Relaxed structures from a DFT study of a vacancy of O next to interstitial H in LaAlO3 (R-3c)

They can include metastable forms, forms that only their symmetry keeps from distorting, and reference structures, such as a clean host or a free molecule. Many lattices were held, and may come from another functional. Learned potentials proposed many of the starting structures, and made any amorphous part.

A supercell with the defect (16 Al, 1 H, 16 La and 47 O atoms, charge +1), relaxed in r2SCAN:
80
Lattice="0 -6.1994 8.7408 -5.3688 3.0997 8.7408 -5.3688 -3.0997 -8.7408" pbc="T T T"
La -5.341 -3.088 -5.452
O -5.269 -4.666 -3.254
O -4.142 -2.216 -3.339
O -6.823 -2.459 -3.239
Al -5.364 -3.103 -2.181
La -5.362 -6.2 -1.103
O -3.915 -3.748 -1.137
La -8.068 -1.553 -1.101
La -2.664 -1.564 -1.126
O -5.432 -1.539 -1.063
O -6.602 -3.976 -1.033
Al -2.69 -4.647 -0.004
O -4.135 -5.324 1.033
O -6.775 -0.682 1.042
O -1.512 -0.667 1.013
O -5.275 -7.771 1.12
O -6.813 -5.542 1.131
O -7.96 -3.114 1.112
La -5.391 -3.139 1.094
O -2.629 -3.075 1.102
O -9.512 -0.912 1.135
H -4.139 -0.906 1.131
Al -5.369 -6.201 2.186
Al -8.05 -1.553 2.188
Al -2.61 -1.58 2.237
O -3.918 -6.841 3.239
O -6.603 -2.191 3.24
O -1.213 -2.189 3.246
O -8.151 0.021 3.249
O -2.826 0.013 3.208
O -6.6 -7.084 3.338
La -2.681 -4.662 3.285
La -8.058 -4.644 3.288
O -5.464 -4.635 3.257
O -9.28 -2.428 3.343
O -3.938 -2.397 3.29
La -5.393 0.012 3.311
Al -2.685 -7.746 4.37
Al -10.733 -3.102 4.373
Al -5.374 -3.097 4.365
La -5.374 -6.198 5.441
O -6.823 -3.771 5.398
O -1.456 -3.77 5.397
O -4.136 0.874 5.401
O -7.951 -6.217 5.489
O -2.589 -6.216 5.488
O -9.507 -4.011 5.502
O -4.131 -4.008 5.496
La -8.062 -1.565 5.464
O -5.264 -1.57 5.49
La -2.682 -1.555 5.484
O -6.819 0.638 5.496
Al -2.68 -4.653 6.56
Al -8.057 -4.647 6.553
Al -5.366 0.001 6.557
O -6.606 -5.275 7.597
O -1.226 -5.286 7.605
O -8.152 -3.082 7.624
La -5.371 -3.073 7.635
O -2.788 -3.085 7.623
O -3.917 -0.642 7.611
O -5.463 1.566 7.626
O -9.279 -5.529 7.716
O -6.598 -0.87 7.717
O -3.907 -5.558 7.752
Al -5.431 -6.153 8.685
Al -0.006 -6.199 8.738
Al -2.685 -1.551 8.739
La -8.071 -4.642 9.836
La -2.666 -4.619 9.836
O -4.14 -2.233 9.765
La -5.348 -0.015 9.831
O -5.241 -4.715 9.878
O -6.82 -2.458 9.871
Al -5.365 -3.104 10.93
O -3.916 -3.731 11.987
O -5.469 -1.53 11.99
O -6.604 -3.972 12.08
Al -2.69 -4.648 13.107
La -5.365 -3.094 14.205

A supercell with the defect (32 Al, 1 H, 32 La and 95 O atoms, charge +1), relaxed in r2SCAN:
160
Lattice="0 0 -13.1112 0 -12.3987 4.3704 -10.7376 6.1994 4.3704" pbc="T T T"
Al -0.002 -6.196 -10.924
Al -2.615 -1.576 -10.876
Al -5.365 3.095 -10.923
O -2.874 0.008 -9.899
O -1.263 -7.096 -9.822
O -0.149 -4.639 -9.844
O -1.245 -2.183 -9.828
La -5.394 0.009 -9.798
O -6.627 2.201 -9.819
Al -2.69 1.551 -8.747
O -4.097 -4.001 -7.671
O -1.425 -3.746 -7.662
O -6.792 0.629 -7.653
O -1.434 0.615 -7.667
O -4.112 0.897 -7.669
La -2.666 -10.816 -7.648
O -1.423 -8.659 -7.645
La -5.369 -6.197 -7.644
O -2.541 -6.205 -7.641
La -0.001 -6.2 -7.648
O -5.216 -1.559 -7.638
La -2.688 -1.553 -7.623
O -7.913 3.091 -7.637
O -9.506 5.278 -7.633
Al -8.051 -4.652 -6.552
Al -2.682 -4.647 -6.559
Al -5.369 -0.001 -6.555
Al -0.001 -0.002 -6.557
Al -8.056 4.648 -6.555
O -3.942 -9.92 -5.459
La -8.051 -7.745 -5.463
O -5.52 -7.738 -5.481
La -2.684 -7.743 -5.459
O -0.142 -7.744 -5.472
O -3.947 -5.544 -5.457
O -6.627 -5.283 -5.466
O -1.259 -5.284 -5.466
O -8.194 -3.092 -5.466
La -5.372 -3.104 -5.463
O -2.836 -3.089 -5.477
O -1.262 -0.902 -5.451
O -9.313 -0.635 -5.466
O -3.942 -0.631 -5.466
La -8.055 1.552 -5.46
O -5.516 1.554 -5.472
O -1.259 -10.203 -5.449
O -9.307 -5.551 -5.442
O -6.623 -0.903 -5.447
O -9.305 3.747 -5.443
Al -5.373 -6.199 -4.374
Al -8.053 -1.547 -4.367
Al -2.686 -1.55 -4.371
Al -10.731 3.097 -4.365
Al -5.371 3.098 -4.369
La -5.37 -9.295 -3.276
O -2.534 -9.312 -3.262
La -0.002 -9.294 -3.274
O -4.11 -7.115 -3.276
O -1.418 -6.853 -3.291
O -6.805 -6.849 -3.298
O -10.598 -4.663 -3.261
O -5.228 -4.656 -3.271
La -2.687 -4.659 -3.282
La -8.051 -4.648 -3.282
O -1.432 -2.466 -3.269
O -9.476 -2.201 -3.288
O -4.115 -2.195 -3.291
O -7.904 -0.005 -3.268
La -5.37 -0.004 -3.303
O -2.54 -0.011 -3.26
O -9.482 2.179 -3.275
O -4.124 2.167 -3.254
O -6.802 2.456 -3.297
O -10.582 4.639 -3.262
La -8.054 4.649 -3.278
O -6.789 -2.446 -3.249
Al -2.682 -7.752 -2.183
Al -10.736 -3.099 -2.184
Al -5.362 -3.103 -2.18
Al -2.681 1.546 -2.179
Al -8.059 1.555 -2.191
La -2.682 -10.845 -1.093
O -0.154 -10.841 -1.112
O -3.939 -8.655 -1.07
O -6.621 -8.38 -1.101
O -1.258 -8.382 -1.096
La -10.713 -6.183 -1.082
O -8.199 -6.189 -1.105
La -5.367 -6.202 -1.098
O -2.827 -6.196 -1.101
La -0.002 -6.202 -1.093
O -6.623 -3.996 -1.074
O -1.257 -3.995 -1.071
O -9.31 -3.735 -1.096
O -3.94 -3.749 -1.109
La -8.065 -1.559 -1.098
La -2.664 -1.567 -1.128
O -0.146 -1.541 -1.105
O -9.309 0.649 -1.079
O -6.633 0.928 -1.105
La -10.735 3.1 -1.096
O -8.206 3.112 -1.11
O -5.468 -1.548 -1.043
O -3.922 0.614 -1.024
Al -5.426 0.047 -0.05
Al -0.004 -9.298 -0.002
Al -8.052 -4.649 0
Al -2.69 -4.646 -0.005
Al -10.734 0 -0.002
Al -0.007 0.002 -0.003
Al -8.054 4.647 -0.001
O -1.433 -9.947 1.073
O -5.219 -7.758 1.108
La -2.679 -7.748 1.089
O -6.788 -5.554 1.095
O -1.433 -5.539 1.106
O -9.482 -5.297 1.074
O -4.112 -5.294 1.078
O -7.902 -3.106 1.104
La -5.389 -3.135 1.093
O -2.585 -3.059 1.083
O -9.453 -0.909 1.085
H -4.109 -0.911 1.096
O -6.73 -0.666 1.099
O -1.488 -0.645 1.055
O -10.59 1.54 1.107
O -5.187 1.49 1.127
La -8.072 1.555 1.102
O -6.787 3.709 1.084
O -9.477 3.994 1.078
Al -5.369 -6.198 2.185
Al -8.048 -1.553 2.19
Al -10.736 3.099 2.185
O -3.972 -2.412 3.232
O -1.248 -11.475 3.268
La -5.367 -9.27 3.267
O -2.834 -9.293 3.266
O -6.627 -7.097 3.293
O -9.313 -6.827 3.28
O -3.945 -6.832 3.275
La -2.687 -4.664 3.283
La -8.057 -4.649 3.284
O -5.515 -4.636 3.261
O -9.317 -2.448 3.289
O -6.641 -2.188 3.288
O -8.197 0.012 3.259
O -9.312 2.466 3.275
Al -2.685 -7.747 4.369
Al -5.375 -3.095 4.366
Al -8.055 1.551 4.371
O -4.112 -8.408 5.443
O -9.481 0.899 5.446
La -10.734 -6.198 5.461
O -7.902 -6.215 5.48
O -9.48 -4.014 5.467
O -6.792 -3.754 5.453
O -10.599 -1.553 5.473
La -8.061 -1.556 5.467
La -10.724 3.087 5.454
La -10.733 -3.096 7.645

A supercell with the defect (16 Al, 1 H, 16 La and 47 O atoms, charge +1), relaxed in HSE06:
80
Lattice="0 -6.1994 8.7408 -5.3688 3.0997 8.7408 -5.3688 -3.0997 -8.7408" pbc="T T T"
La -5.338 -3.081 -5.452
O -4.148 -2.22 -3.35
O -6.827 -2.514 -3.273
O -5.225 -4.698 -3.209
Al -5.364 -3.103 -2.181
La -5.36 -6.196 -1.106
O -3.912 -3.689 -1.1
La -2.661 -1.561 -1.13
La -8.066 -1.549 -1.101
O -5.477 -1.508 -1.108
O -6.596 -3.974 -1.024
Al -2.689 -4.647 -0.005
O -4.142 -5.328 1.021
O -6.783 -0.685 1.029
O -1.522 -0.674 0.999
O -6.815 -5.598 1.096
La -5.391 -3.147 1.093
O -2.585 -3.107 1.146
O -9.517 -0.969 1.1
H -4.146 -0.962 1.099
O -5.236 -7.805 1.164
O -7.916 -3.147 1.156
Al -5.37 -6.202 2.184
Al -8.049 -1.553 2.187
Al -2.604 -1.579 2.242
O -5.506 -4.604 3.21
O -2.862 0.039 3.166
O -8.189 0.052 3.204
O -6.594 -7.08 3.348
O -3.914 -6.786 3.272
La -2.681 -4.656 3.282
La -8.056 -4.64 3.286
O -3.93 -2.396 3.298
O -6.597 -2.135 3.272
O -1.206 -2.132 3.281
La -5.391 0.016 3.308
O -9.271 -2.425 3.354
Al -2.684 -7.745 4.368
Al -10.732 -3.103 4.373
Al -5.373 -3.097 4.363
La -5.373 -6.204 5.443
O -6.83 -3.774 5.385
O -1.462 -3.773 5.386
O -4.141 0.87 5.389
O -7.909 -6.249 5.532
O -2.547 -6.246 5.529
O -9.511 -4.067 5.468
O -4.136 -4.064 5.462
La -8.062 -1.571 5.463
O -5.222 -1.599 5.53
La -2.681 -1.56 5.487
O -6.825 0.585 5.465
Al -2.679 -4.654 6.558
Al -8.057 -4.647 6.551
Al -5.365 0.001 6.555
O -6.602 -5.215 7.63
O -1.221 -5.232 7.638
La -5.37 -3.064 7.633
O -2.83 -3.058 7.581
O -8.193 -3.048 7.577
O -3.912 -0.59 7.644
O -5.502 1.598 7.579
O -9.271 -5.524 7.727
O -6.591 -0.866 7.725
O -3.9 -5.561 7.759
Al -0.006 -6.2 8.737
Al -5.435 -6.147 8.682
Al -2.685 -1.553 8.74
La -8.072 -4.646 9.837
La -2.668 -4.629 9.834
O -6.824 -2.513 9.836
O -4.146 -2.238 9.755
La -5.35 -0.022 9.832
O -5.203 -4.746 9.916
Al -5.365 -3.104 10.929
O -5.51 -1.499 11.946
O -3.912 -3.68 12.018
O -6.596 -3.968 12.088
Al -2.689 -4.649 13.106
La -5.365 -3.1 14.204

A supercell with the defect (16 Al, 1 H, 16 La and 47 O atoms, charge +1), relaxed in PBEsol:
80
Lattice="0 -6.1994 8.7408 -5.3688 3.0997 8.7408 -5.3688 -3.0997 -8.7408" pbc="T T T"
La -5.338 -3.082 -5.453
O -4.147 -2.299 -3.406
O -6.826 -2.527 -3.281
O -5.287 -4.744 -3.143
Al -5.364 -3.103 -2.181
O -5.412 -1.46 -1.18
La -5.36 -6.194 -1.104
O -3.91 -3.677 -1.093
La -2.662 -1.558 -1.13
La -8.062 -1.547 -1.101
O -6.594 -3.891 -0.962
Al -2.689 -4.645 -0.005
O -1.519 -0.746 0.947
O -4.144 -5.407 0.964
O -6.773 -0.778 0.975
O -6.816 -5.613 1.086
La -5.391 -3.144 1.096
O -9.512 -0.981 1.088
H -4.134 -0.964 1.084
O -5.288 -7.849 1.23
O -7.975 -3.196 1.227
O -2.65 -3.151 1.207
Al -5.37 -6.201 2.186
Al -8.048 -1.552 2.189
Al -2.61 -1.574 2.238
O -5.451 -4.556 3.144
O -8.134 0.101 3.136
O -2.808 0.085 3.11
O -3.913 -6.769 3.283
La -2.679 -4.652 3.278
La -8.055 -4.638 3.286
O -6.603 -2.123 3.289
O -1.21 -2.121 3.292
La -5.39 0.016 3.313
O -6.593 -7.003 3.404
O -9.275 -2.34 3.411
O -3.936 -2.313 3.352
Al -2.683 -7.744 4.368
Al -10.732 -3.102 4.374
Al -5.374 -3.097 4.364
O -6.826 -3.856 5.334
O -1.462 -3.855 5.33
O -4.142 0.795 5.339
La -5.372 -6.206 5.451
O -9.508 -4.078 5.458
O -4.133 -4.073 5.45
La -8.063 -1.572 5.466
La -2.684 -1.562 5.482
O -6.826 0.571 5.457
O -7.965 -6.295 5.599
O -2.603 -6.291 5.593
O -5.277 -1.641 5.591
Al -2.679 -4.653 6.557
Al -8.057 -4.647 6.553
Al -5.365 0.002 6.557
O -8.134 -3.003 7.515
O -2.773 -3.011 7.517
O -5.45 1.643 7.519
O -6.605 -5.204 7.645
O -1.223 -5.218 7.649
La -5.371 -3.064 7.634
O -3.91 -0.574 7.654
O -3.9 -5.481 7.808
O -9.274 -5.443 7.782
O -6.587 -0.792 7.783
Al -0.006 -6.198 8.739
Al -5.429 -6.149 8.687
Al -2.685 -1.553 8.741
O -4.149 -2.314 9.699
La -8.074 -4.645 9.837
La -2.669 -4.63 9.836
O -6.827 -2.523 9.833
La -5.347 -0.022 9.833
O -5.258 -4.788 9.979
Al -5.364 -3.104 10.93
O -5.449 -1.452 11.882
O -3.91 -3.667 12.028
O -6.592 -3.891 12.146
Al -2.689 -4.649 13.109
La -5.366 -3.1 14.207

A supercell with the defect (16 Al, 1 H, 16 La and 47 O atoms, charge +1), relaxed in RPBE:
80
Lattice="0 -6.1994 8.7408 -5.3688 3.0997 8.7408 -5.3688 -3.0997 -8.7408" pbc="T T T"
La -5.343 -3.086 -5.453
O -4.133 -2.327 -3.408
O -6.812 -2.508 -3.286
O -5.318 -4.748 -3.139
Al -5.364 -3.104 -2.181
O -5.377 -1.46 -1.178
La -5.361 -6.194 -1.103
O -3.923 -3.699 -1.092
La -2.666 -1.561 -1.127
La -8.063 -1.548 -1.098
O -6.61 -3.861 -0.961
Al -2.689 -4.646 -0.005
O -1.508 -0.771 0.943
O -4.126 -5.435 0.964
O -6.747 -0.812 0.982
O -6.802 -5.595 1.082
La -5.385 -3.13 1.095
O -9.496 -0.963 1.081
H -4.122 -0.944 1.085
O -5.314 -7.853 1.237
O -8.002 -3.198 1.233
O -2.685 -3.15 1.208
Al -5.368 -6.199 2.187
Al -8.049 -1.552 2.19
Al -2.62 -1.57 2.232
O -5.422 -4.55 3.139
O -8.109 0.106 3.129
O -2.785 0.093 3.1
O -3.925 -6.784 3.289
La -2.68 -4.654 3.278
La -8.055 -4.639 3.286
O -3.958 -2.28 3.35
O -6.623 -2.142 3.3
O -1.231 -2.137 3.293
La -5.39 0.011 3.309
O -6.607 -6.973 3.407
O -9.295 -2.309 3.41
Al -2.683 -7.745 4.368
Al -10.734 -3.101 4.373
Al -5.375 -3.098 4.366
O -6.808 -3.888 5.336
O -1.447 -3.882 5.326
O -4.126 0.767 5.337
O -4.119 -4.056 5.447
La -5.37 -6.204 5.453
O -9.494 -4.06 5.453
La -8.062 -1.568 5.466
La -2.684 -1.558 5.481
O -6.814 0.586 5.453
O -7.991 -6.3 5.608
O -2.629 -6.295 5.599
O -5.303 -1.646 5.599
Al -2.678 -4.653 6.558
Al -8.055 -4.649 6.554
Al -5.365 0.002 6.558
O -8.104 -3.002 7.51
O -2.747 -3.006 7.512
O -5.426 1.648 7.513
La -5.371 -3.071 7.637
O -6.616 -5.228 7.656
O -1.233 -5.23 7.653
O -3.923 -0.588 7.659
O -3.908 -5.457 7.814
O -9.288 -5.415 7.784
O -6.601 -0.766 7.786
Al -5.42 -6.155 8.696
Al -0.006 -6.196 8.738
Al -2.684 -1.55 8.741
O -4.134 -2.34 9.698
La -8.073 -4.641 9.837
La -2.666 -4.624 9.836
O -6.813 -2.506 9.83
La -5.347 -0.016 9.833
O -5.277 -4.793 9.987
Al -5.362 -3.103 10.931
O -5.424 -1.446 11.875
O -3.923 -3.678 12.035
O -6.606 -3.864 12.147
Al -2.689 -4.647 13.109
La -5.365 -3.096 14.206
